Relaxed point defects in GeSn3O8 (Cmmm)

Each is one defect in a periodic cell, named by the atoms that it adds and removes. Nearby atoms may have rearranged, and its site needn't be the most stable one. Unless it was free, the lattice is the bulk crystal's, which may come from another functional.

Sn in place of one O atom (Ge8O63Sn25, charge +3, atomic moments summing to 0.8 μB), loosely relaxed in r2SCAN:
96
Lattice="6.5924 -6.6211 -6.2445 6.5924 6.6211 -6.2445 6.5924 -6.6211 6.2445" pbc="T T T"
O 13.283 -1.352 -10.901
Sn 16.458 -3.303 -9.354
O 11.188 -0.075 -9.37
O 11.868 -3.356 -9.303
Sn 13.194 -3.32 -7.751
Sn 9.931 -0.018 -7.758
O 9.839 -4.558 -7.683
O 16.51 -4.572 -7.72
O 9.842 -2.074 -7.694
O 13.236 -1.259 -7.681
O 9.928 2.072 -7.71
O 15.132 -6.597 -6.246
O 17.773 -6.616 -6.248
O 7.913 -3.392 -6.246
O 14.571 -3.357 -6.246
Ge 9.871 -3.29 -6.247
O 11.798 -3.315 -6.247
Ge 16.465 -3.336 -6.246
Ge 6.617 0.036 -6.247
O 11.297 -0.004 -6.247
O 8.55 0.053 -6.247
O 7.915 3.422 -6.246
O 13.237 -7.858 -4.784
O 13.173 -5.383 -4.788
O 9.842 -4.559 -4.81
O 16.511 -4.572 -4.773
O 9.842 -2.074 -4.8
O 13.234 -1.26 -4.812
O 6.631 -1.19 -4.806
O 6.623 1.242 -4.794
O 9.928 2.072 -4.783
Sn 16.445 -6.633 -4.687
Sn 10.115 -6.545 -4.666
Sn 13.193 -3.32 -4.742
Sn 6.576 -3.173 -4.684
Sn 9.931 -0.018 -4.736
Sn 6.479 3.225 -4.661
O 6.462 -5.227 -4.58
O 11.883 -9.771 -3.17
O 8.674 -6.604 -3.168
O 11.868 -3.352 -3.19
O 4.645 -0.009 -3.193
O 8.641 0.028 -3.165
O 14.453 -9.89 -3.128
Sn 16.454 -9.916 -3.126
Sn 6.63 -6.654 -3.069
O 11.238 -6.632 -3.053
Sn 13.244 -6.61 -3.131
O 15.234 -6.593 -3.085
O 14.444 -3.388 -3.127
O 7.861 -3.27 -3.122
Sn 9.862 -3.294 -3.123
Sn 16.458 -3.303 -3.139
O 5.29 -3.15 -3.078
O 11.187 -0.076 -3.122
Sn 6.651 0.012 -3.118
O 7.852 3.234 -3.122
Sn 13.169 -9.794 -1.565
Sn 13.073 -3.396 -1.587
O 13.286 -1.352 -1.591
Sn 9.85 -0.012 -1.562
Sn 3.519 0.076 -1.581
Sn 9.89 -6.618 -1.506
O 6.598 -5.369 -1.462
O 13.216 -5.379 -1.455
O 9.904 -4.551 -1.473
Sn 6.618 -3.304 -1.526
O 9.893 -2.059 -1.46
O 6.647 -1.237 -1.465
O 6.585 1.238 -1.46
O 9.901 -8.691 -1.444
O 13.226 -7.811 -1.442
O 3.185 -2.03 -1.397
Ge 12.783 -12.497 -0.002
O 11.838 -10.094 -0.002
Ge 6.618 -6.613 -0.002
O 8.521 -6.593 -0.001
O 11.281 -6.616 -0.002
Ge 3.429 -3.415 -0.002
O 5.255 -3.263 -0.003
O 7.975 -3.319 -0.001
Ge 9.873 -3.312 -0.002
O 11.797 -3.293 -0.003
Sn 1.436 -1.118 0
O 4.763 -0.032 -0.003
Ge 6.679 -0.006 -0.002
O 9.901 -8.691 1.44
O 3.186 -2.029 1.393
Sn 9.891 -6.619 1.503
O 6.596 -5.369 1.458
O 9.905 -4.551 1.469
Sn 6.616 -3.304 1.521
O 9.894 -2.06 1.456
Sn 6.629 -6.654 3.065
O 8.673 -6.605 3.163
O 6.464 -5.227 4.576

Sn in place of one O atom (Ge8O63Sn25, charge +5, atomic moments summing to 0.8 μB), loosely relaxed in r2SCAN:
96
Lattice="6.5924 -6.6211 -6.2445 6.5924 6.6211 -6.2445 6.5924 -6.6211 6.2445" pbc="T T T"
O 13.123 -1.141 -11.052
O 14.436 -3.186 -9.408
O 11.165 0.059 -9.378
O 11.899 -3.236 -9.334
Sn 13.121 -0.218 -9.214
O 16.28 -4.595 -7.778
Sn 13.234 -3.357 -7.783
Sn 9.884 0.016 -7.753
O 9.835 -2.053 -7.676
O 9.848 2.056 -7.695
O 9.774 -4.514 -7.635
O 13.207 -1.327 -7.603
O 17.857 -6.547 -6.252
O 11.876 -3.379 -6.255
Ge 16.33 -3.399 -6.342
Ge 10.093 -3.229 -6.278
O 11.271 -0.032 -6.254
Ge 6.643 0.1 -6.26
Ge 9.888 3.278 -6.258
O 14.528 -3.278 -6.204
O 8.526 0.038 -6.241
Ge 13.19 -0.017 -6.2
O 7.951 3.355 -6.239
O 8.441 -6.483 -6.098
O 7.568 -3.343 -5.988
Sn 5.665 -2.63 -4.876
O 13.107 -7.902 -4.792
O 13.163 -5.432 -4.764
O 9.863 -4.592 -4.805
O 16.428 -4.548 -4.793
O 9.903 -2.104 -4.809
O 13.174 -1.287 -4.784
O 6.734 -1.069 -4.752
O 6.576 1.312 -4.779
O 9.883 2.054 -4.8
Sn 10.144 -6.786 -4.72
Sn 16.458 -6.623 -4.721
Sn 7.851 -4.853 -4.71
Sn 13.179 -3.363 -4.697
Sn 9.902 0.004 -4.729
Sn 6.557 3.332 -4.733
O 8.579 -6.465 -3.267
O 7.904 -3.45 -3.195
Sn 13.183 -0.02 -3.185
Sn 16.457 -9.905 -3.12
Sn 13.221 -6.708 -3.105
O 15.224 -6.657 -3.109
O 5.3 -3.461 -3.134
O 11.912 -3.377 -3.121
Sn 16.414 -3.356 -3.072
O 14.441 -3.307 -3.128
O 4.591 0.019 -3.108
O 8.622 -0.038 -3.149
O 11.162 -0.04 -3.114
Sn 6.62 0.114 -3.076
Sn 9.874 3.276 -3.149
O 11.183 -6.671 -3.05
Sn 9.94 -3.216 -3.047
Sn 13.177 -9.995 -1.56
Sn 6.636 -3.348 -1.551
O 13.202 -1.345 -1.574
O 9.797 -8.685 -1.503
Sn 9.884 -6.611 -1.491
O 6.637 -5.44 -1.463
O 13.19 -5.408 -1.492
Sn 13.188 -3.393 -1.519
O 6.62 -1.266 -1.503
Sn 3.276 0.019 -1.533
Sn 9.852 -0.002 -1.542
O 13.207 -7.921 -1.397
O 9.913 -4.553 -1.444
O 3.262 -2.044 -1.446
O 9.873 -2.039 -1.418
O 6.644 1.251 -1.417
O 11.612 -10.152 -0.216
Ge 13.065 -0.238 -0.194
O 5.219 -3.344 -0.058
O 4.696 0.027 -0.074
O 8.535 -6.665 0.034
O 11.301 -6.692 0.023
O 7.969 -3.328 -0.003
Ge 9.877 -3.303 0.024
O 11.808 -3.247 -0.014
Ge 6.638 -0.048 0.003
O 8.519 -0.026 0.009
O 6.596 -5.39 1.449
O 3.308 -2.113 1.439
O 10.174 -8.705 1.471
Sn 9.907 -6.552 1.537
O 9.919 -4.529 1.477
Sn 6.563 -3.34 1.492
O 9.898 -2.049 1.469
O 8.621 -6.642 3.117
O 5.301 -3.365 3.111
O 7.849 -3.327 3.111
O 6.636 -5.456 4.785

One O vacancy (Ge20O159Sn60, charge +2), loosely relaxed in r2SCAN:
239
Lattice="-13.1848 -6.6211 0 -6.5924 13.2422 0 -9.8886 3.3105 -12.489" pbc="T T T"
Ge -19.759 -0.007 -12.481
O -17.855 0.015 -12.487
O -21.162 3.328 -12.486
O -18.402 3.298 -12.484
O -11.742 3.365 -12.482
Ge -19.782 6.629 -12.484
O -17.859 6.616 -12.486
O -15.103 6.623 -12.484
Ge -13.2 6.614 -12.481
O -18.4 9.939 -12.485
Ge -16.483 9.909 -12.483
O -14.559 9.922 -12.485
O -27.811 9.987 -12.481
O -21.156 9.954 -12.488
O -24.407 -0.105 -12.436
O -21.739 -0.104 -12.436
O -19.763 -1.253 -11.03
Sn -16.472 0.009 -10.97
Sn -23.072 0.26 -10.958
O -19.825 1.242 -11.03
O -13.154 1.262 -11.028
O -16.459 2.069 -11.03
O -23.081 2.201 -11.012
Sn -19.777 3.321 -10.969
Sn -13.182 3.31 -10.973
O -16.465 4.549 -11.03
O -23.08 4.619 -11.036
O -26.394 5.395 -11.028
O -19.784 5.382 -11.029
O -13.193 5.367 -11.029
Sn -16.489 6.609 -10.969
Sn -23.078 6.669 -10.969
O -26.4 7.885 -11.028
O -19.78 7.878 -11.03
O -13.135 7.864 -11.028
O -23.093 8.718 -11.028
O -16.481 8.673 -11.031
Sn -26.369 9.933 -10.973
Sn -19.78 9.943 -10.968
Sn -13.185 9.945 -10.968
O -23.092 11.193 -11.032
O -16.475 11.176 -11.024
O -19.753 12.015 -11.028
Sn -16.48 13.23 -10.968
O -16.48 15.467 -11.036
O -21.817 -0.099 -9.409
Sn -19.767 -0.005 -9.37
O -17.749 0.01 -9.371
O -15.203 0.01 -9.368
Sn -13.184 0.008 -9.363
O -21.055 3.32 -9.371
O -18.501 3.297 -9.374
Sn -16.471 3.31 -9.367
O -14.43 3.308 -9.363
O -11.862 3.384 -9.387
O -7.912 3.383 -9.387
O -11.141 6.52 -9.408
O -24.354 6.642 -9.366
O -21.808 6.637 -9.367
Sn -19.782 6.63 -9.377
O -17.756 6.616 -9.37
O -15.208 6.622 -9.374
Sn -13.191 6.616 -9.369
O -25.123 9.934 -9.362
O -18.504 9.945 -9.369
Sn -16.482 9.904 -9.371
O -14.458 9.927 -9.37
Sn -23.083 9.958 -9.364
O -21.056 9.954 -9.37
O -11.911 9.958 -9.369
O -17.741 13.318 -9.366
O -15.223 13.318 -9.365
Sn -13.187 13.252 -9.363
Sn -23.075 3.422 -9.34
Sn -9.887 3.144 -9.202
Sn -19.781 -3.299 -7.75
Sn -16.477 0.009 -7.764
Sn -19.774 3.31 -7.774
Sn -13.179 3.323 -7.752
Sn -16.482 6.614 -7.77
Sn -9.886 6.608 -7.765
Sn -23.077 6.658 -7.765
Sn -19.779 9.94 -7.768
Sn -13.187 9.935 -7.766
O -16.49 -2.05 -7.704
O -19.787 -1.245 -7.711
O -13.17 -1.233 -7.707
O -19.802 1.24 -7.72
O -13.162 1.263 -7.709
O -16.47 2.067 -7.71
O -9.888 4.524 -7.682
O -23.077 4.589 -7.676
O -16.473 4.553 -7.711
O -19.783 5.375 -7.724
O -13.171 5.378 -7.71
O -19.777 7.874 -7.721
O -13.158 7.866 -7.72
O -23.08 8.71 -7.71
O -16.481 8.676 -7.705
O -9.895 8.687 -7.744
O -16.478 11.154 -7.717
O -13.202 12.005 -7.709
Sn -16.483 13.182 -7.739
O -13.212 14.504 -7.708
O -9.89 1.998 -7.595
O -21.159 3.298 -6.259
O -18.4 3.298 -6.256
O -21.701 6.636 -6.251
Ge -19.778 6.621 -6.279
O -17.856 6.618 -6.254
O -15.098 6.624 -6.256
O -11.258 6.614 -6.252
O -8.517 6.611 -6.251
O -11.275 13.261 -6.252
O -18.403 -3.306 -6.24
Ge -16.481 -3.299 -6.241
Ge -19.777 -0.002 -6.247
O -17.859 0.006 -6.25
O -15.099 0.007 -6.246
Ge -13.184 0.008 -6.239
O -11.267 -0.017 -6.229
O -8.514 -0.018 -6.229
Ge -16.478 3.309 -6.248
O -14.557 3.316 -6.242
O -11.804 3.313 -6.23
Ge -9.889 3.313 -6.172
O -7.974 3.309 -6.231
Ge -13.181 6.625 -6.245
O -21.154 9.945 -6.249
O -18.4 9.935 -6.249
Ge -16.482 9.916 -6.24
O -14.562 9.927 -6.247
O -11.809 9.933 -6.25
Ge -9.892 9.925 -6.244
Ge -13.191 13.245 -6.24
O -16.479 -4.551 -4.784
O -16.476 -2.057 -4.78
O -13.19 -1.248 -4.779
O -19.782 1.231 -4.788
O -13.182 1.247 -4.775
O -6.6 1.244 -4.778
O -16.475 2.065 -4.787
O -16.486 4.557 -4.79
O -9.887 4.564 -4.753
O -19.781 5.362 -4.825
O -13.182 5.381 -4.784
O -6.595 5.364 -4.792
O -19.775 7.878 -4.825
O -13.179 7.873 -4.789
O -16.483 8.679 -4.781
O -9.894 8.687 -4.789
O -16.486 11.17 -4.782
O -9.886 11.181 -4.788
O -13.178 11.996 -4.782
Sn -13.185 -3.303 -4.731
Sn -16.481 0.005 -4.727
Sn -9.892 -0.007 -4.71
O -9.891 2.061 -4.745
Sn -19.78 3.293 -4.742
Sn -13.192 3.314 -4.717
Sn -6.586 3.302 -4.717
Sn -16.474 6.617 -4.736
Sn -9.889 6.63 -4.721
Sn -13.186 9.936 -4.724
Sn -9.898 13.246 -4.733
Sn -19.778 6.625 -3.215
Sn -16.477 -3.306 -3.123
O -14.452 -3.329 -3.116
O -11.916 -3.33 -3.116
O -17.754 -0.012 -3.121
O -15.21 0 -3.116
Sn -13.189 -0.014 -3.121
O -11.167 -0.016 -3.109
O -8.617 -0.017 -3.11
Sn -6.591 -0.005 -3.121
O -4.567 0.007 -3.124
O -18.505 3.277 -3.141
Sn -16.486 3.314 -3.129
O -14.466 3.327 -3.116
O -11.916 3.327 -3.117
Sn -9.889 3.315 -3.093
O -7.863 3.308 -3.118
O -5.313 3.313 -3.112
O -21.796 6.624 -3.135
O -17.76 6.619 -3.136
O -15.211 6.63 -3.128
Sn -13.186 6.632 -3.126
O -11.161 6.638 -3.118
O -8.614 6.625 -3.12
Sn -6.592 6.592 -3.131
Sn -16.481 9.932 -3.123
O -14.46 9.938 -3.116
O -11.908 9.939 -3.122
Sn -9.887 9.94 -3.128
O -7.867 9.899 -3.139
O -19.778 5.289 -1.592
O -13.184 -5.43 -1.494
Sn -13.184 -3.336 -1.519
O -6.583 -1.245 -1.456
Sn -16.485 0.004 -1.519
Sn -9.891 -0.001 -1.512
Sn -3.29 0.013 -1.535
O -6.586 1.241 -1.456
O -13.189 1.267 -1.481
O -16.505 2.077 -1.456
O -3.275 2.069 -1.453
Sn -13.189 3.337 -1.521
Sn -6.596 3.302 -1.516
O -16.515 4.573 -1.46
O -13.192 5.396 -1.458
O -6.591 5.361 -1.457
Sn -16.488 6.633 -1.537
Sn -9.887 6.631 -1.518
O -6.587 7.831 -1.457
O -13.194 7.88 -1.461
O -16.499 8.689 -1.452
O -9.866 8.702 -1.457
Sn -13.179 9.938 -1.521
Sn -6.592 9.85 -1.548
O -9.859 11.195 -1.457
O -9.935 -2.076 -1.44
O -13.191 -1.253 -1.429
O -9.894 2.065 -1.448
O -3.25 4.549 -1.44
O -9.887 4.567 -1.449
Ge -19.776 6.428 -0.204
O -15.106 0.031 -0.001
Ge -6.589 -0.002 -0.001
O -4.646 0.001 -0.007
Ge -13.188 0.08 -0.021
Ge -16.485 3.323 -0.003
O -14.573 3.336 -0.003
O -11.817 3.332 -0.002
O -15.13 6.628 -0.01
Ge -13.187 6.642 -0.005
O -11.798 9.942 -0.001
Ge -9.884 9.942 -0.001
O -7.945 9.983 -0.001
O -5.239 9.984 -0.001
